Relaxed structures: Pmn21 Cu3PSe4(010) on P-3m1 HfS2(0001)

1 cell of Cu3PSe4(010) on 4 of HfS2(0001), with [001] along [1-100]; the film is strained by −1.1% and −5.0% in the plane and +3.2% along its normal. The learned potential PET-MAD placed the film on the substrate, for up to three pairs of terminations. DFT then relaxed up to 6 Å on each side of the interface, with the rest of the substrate held and the rest of the film rigid, and the same atoms of each slab alone.

The interface (24 Cu, 16 Hf, 8 P, 32 S and 32 Se atoms), relaxed in r2SCAN+rVV10:
112
Lattice="0 6.287 0 -7.2596 0 0 0 0 61.44" pbc="T T F"
S -5.446 1.04 6.567
S -1.817 1.04 6.567
S -3.632 4.183 6.567
S -0.002 4.183 6.567
Hf -5.45 3.13 8.003
Hf -1.82 3.13 8.003
Hf -3.635 6.273 8.003
Hf -0.005 6.273 8.003
S -3.633 2.088 9.438
S -0.003 2.088 9.438
S -5.448 5.232 9.438
S -1.818 5.232 9.438
S -5.445 1.048 12.449
S -1.815 1.048 12.449
S -3.63 4.191 12.449
S 0 4.191 12.449
Hf -3.63 0 13.885
Hf 0 0 13.885
Hf -5.445 3.143 13.885
Hf -1.815 3.143 13.885
S -3.63 2.096 15.32
S 0 2.096 15.32
S -5.445 5.239 15.32
S -1.815 5.239 15.32
S -5.445 1.048 18.334
S -1.815 1.048 18.334
S -3.63 4.191 18.334
S 0 4.191 18.334
Hf -3.63 0 19.77
Hf 0 0 19.77
Hf -5.445 3.143 19.77
Hf -1.815 3.143 19.77
S -3.63 2.096 21.206
S 0 2.096 21.206
S -5.445 5.239 21.206
S -1.815 5.239 21.206
S -5.445 1.033 24.174
S -1.818 1.033 24.174
S -3.631 4.233 24.155
S -0.002 4.248 24.163
Hf -3.631 0.024 25.618
Hf -0.002 0.035 25.633
Hf -5.448 3.155 25.557
Hf -1.815 3.155 25.559
S -3.632 2.135 26.996
S -0.001 2.142 26.974
S -5.438 5.239 27.124
S -1.825 5.24 27.125
Cu -5.448 5.577 29.454
Cu -1.822 5.578 29.456
Se -5.445 1.647 29.639
Se -1.823 1.647 29.638
Se -0.005 4.577 30.603
P -0.004 2.299 30.702
Se -3.635 4.705 30.844
Cu -3.633 2.348 30.968
Se -0.006 1.526 32.816
Cu -0.005 5.448 32.791
P -3.634 5.516 32.961
Se -3.637 1.473 33.131
Cu -5.54 2.457 34.086
Cu -1.735 2.454 34.087
Se -5.433 4.787 34.147
Se -1.836 4.785 34.148
Se -5.481 1.619 36.308
Se -1.794 1.609 36.308
Cu -5.375 5.552 36.428
Cu -1.883 5.552 36.429
P -0.01 2.342 37.471
Se -0.006 4.591 37.48
Cu -3.638 2.292 37.648
Se -3.634 4.661 37.766
Se -7.259 1.519 39.569
Cu -0.006 5.44 39.691
Se -3.633 1.448 39.859
P -3.634 5.485 39.863
Cu -5.51 2.409 40.908
Cu -1.742 2.407 40.908
Se -5.418 4.754 41.027
Se -1.849 4.759 41.028
Se -5.481 1.619 43.161
Se -1.794 1.609 43.161
Cu -5.375 5.552 43.28
Cu -1.883 5.552 43.282
P -0.01 2.342 44.324
Se -0.006 4.591 44.332
Cu -3.638 2.292 44.5
Se -3.634 4.661 44.618
Se -7.259 1.519 46.422
Cu -0.006 5.44 46.544
Se -3.633 1.448 46.712
P -3.634 5.485 46.716
Cu -5.51 2.409 47.761
Cu -1.742 2.407 47.761
Se -5.418 4.754 47.88
Se -1.849 4.759 47.881
Se -5.481 1.619 50.014
Se -1.794 1.609 50.014
Cu -5.348 5.55 50.136
Cu -1.933 5.543 50.137
P -0.01 2.322 51.104
Se -0.009 4.574 51.136
Cu -3.637 2.309 51.52
Se -3.642 4.702 51.545
Se -0.003 1.319 53.097
Cu 0 4.942 53.462
P -3.631 5.564 53.664
Se -3.638 1.544 53.808
Cu -5.656 2.805 53.868
Cu -1.619 2.8 53.866
Se -5.371 4.853 54.888
Se -1.891 4.853 54.886

The strained slab of Pmn21 Cu3PSe4(010) alone (24 Cu, 8 P and 32 Se atoms), relaxed in r2SCAN+rVV10:
64
Lattice="0 6.287 0 -7.2596 0 0 0 0 40.32" pbc="T T F"
Se -5.5 1.686 7.392
Se -1.773 1.687 7.391
Se -0.007 4.64 8.415
Cu -5.254 5.897 8.371
Cu -2.02 5.896 8.37
P -0.007 2.374 8.594
Cu -3.636 1.848 8.804
Se -3.636 4.439 9.19
Se -0.007 1.558 10.716
Cu -0.006 5.472 10.657
Se -3.637 1.432 11.135
P -3.636 5.445 11.189
Cu -5.553 2.426 12.115
Cu -1.721 2.424 12.118
Se -5.513 4.779 12.233
Se -1.758 4.777 12.233
Se -5.482 1.621 14.364
Se -1.794 1.611 14.365
Cu -5.375 5.554 14.484
Cu -1.883 5.554 14.486
P -0.01 2.344 15.528
Se -0.006 4.594 15.536
Cu -3.638 2.294 15.704
Se -3.635 4.663 15.822
Se -7.259 1.521 17.626
Cu -0.006 5.442 17.747
Se -3.634 1.45 17.916
P -3.634 5.487 17.919
Cu -5.51 2.411 18.965
Cu -1.742 2.409 18.964
Se -5.419 4.756 19.083
Se -1.849 4.761 19.085
Se -5.482 1.621 21.217
Se -1.794 1.611 21.218
Cu -5.375 5.554 21.337
Cu -1.883 5.554 21.338
P -0.01 2.344 22.38
Se -0.006 4.594 22.389
Cu -3.638 2.294 22.557
Se -3.635 4.663 22.675
Se -7.259 1.521 24.479
Cu -0.006 5.442 24.6
Se -3.634 1.45 24.768
P -3.634 5.487 24.772
Cu -5.51 2.411 25.817
Cu -1.742 2.409 25.817
Se -5.419 4.756 25.936
Se -1.849 4.761 25.937
Se -5.482 1.621 28.07
Se -1.794 1.611 28.07
Cu -1.933 5.545 28.194
Cu -5.349 5.552 28.193
P -0.01 2.324 29.161
Se -0.01 4.576 29.193
Cu -3.638 2.311 29.576
Se -3.642 4.704 29.602
Se -0.003 1.321 31.154
Cu 0 4.944 31.518
P -3.631 5.566 31.72
Se -3.638 1.546 31.864
Cu -5.656 2.807 31.924
Cu -1.619 2.802 31.922
Se -5.371 4.855 32.944
Se -1.891 4.855 32.943
